Relaxed point defects in Zr3Si (P42/n)

Each is one defect in a periodic cell, named by the atoms that it adds and removes. Nearby atoms may have rearranged, and its site needn't be the most stable one. Unless it was free, the lattice is the bulk crystal's, which may come from another functional.

Sb in place of one Si atom (SbSi15Zr48), relaxed in r2SCAN:
64
Lattice="0 0 10.8872 11.0251 0 0 0 11.0251 0" pbc="T T T"
Zr 1.28 2.46 0.068
Zr 4.286 3.062 0.142
Si 8.718 6.026 0.187
Si 7.794 10.523 0.208
Zr 3.667 7.094 1.175
Zr 1.854 9.461 1.185
Zr 0.37 6.291 1.296
Zr 5.146 10.228 1.301
Zr 10.24 0.298 1.354
Zr 6.287 5.145 1.408
Zr 7.074 1.845 1.536
Zr 9.381 3.713 1.481
Si 6.005 7.806 2.525
Si 10.537 8.718 2.518
Zr 3.161 1.203 2.557
Zr 2.541 4.364 2.551
Sb 0.498 2.316 2.911
Si 5.042 3.228 2.929
Zr 8.565 6.749 2.87
Zr 7.972 9.792 2.88
Zr 1.563 7.357 3.91
Zr 3.949 9.183 3.911
Zr 5.901 0.782 4.148
Zr 4.763 5.885 4.056
Zr 0.804 10.585 4.053
Zr 10.646 4.814 4.172
Zr 9.107 1.537 4.329
Zr 7.377 3.957 4.257
Si 3.225 0.496 5.246
Si 2.298 5.019 5.245
Zr 6.744 7.971 5.297
Zr 9.79 8.572 5.295
Zr 4.28 3.064 5.597
Zr 1.253 2.46 5.69
Si 8.723 6.021 5.656
Si 7.792 10.518 5.667
Zr 3.669 7.077 6.631
Zr 1.859 9.459 6.637
Zr 0.382 6.301 6.763
Zr 5.142 10.248 6.764
Zr 10.249 0.371 6.86
Zr 6.289 5.145 6.857
Zr 7.077 1.844 6.994
Zr 9.464 3.666 6.967
Zr 3.069 1.236 8.028
Zr 2.465 4.281 8.028
Si 6.008 7.804 7.965
Si 10.532 8.74 7.962
Zr 8.574 6.755 8.313
Zr 7.965 9.79 8.327
Si 0.49 2.294 8.369
Si 5.026 3.222 8.366
Zr 1.562 7.363 9.34
Zr 3.952 9.175 9.346
Zr 4.738 5.887 9.474
Zr 0.773 10.657 9.479
Zr 5.892 0.778 9.578
Zr 10.647 4.735 9.579
Zr 9.176 1.565 9.713
Zr 7.361 3.954 9.698
Si 3.236 0.486 10.683
Si 2.298 5.033 10.681
Zr 6.737 7.965 10.736
Zr 9.79 8.565 10.733
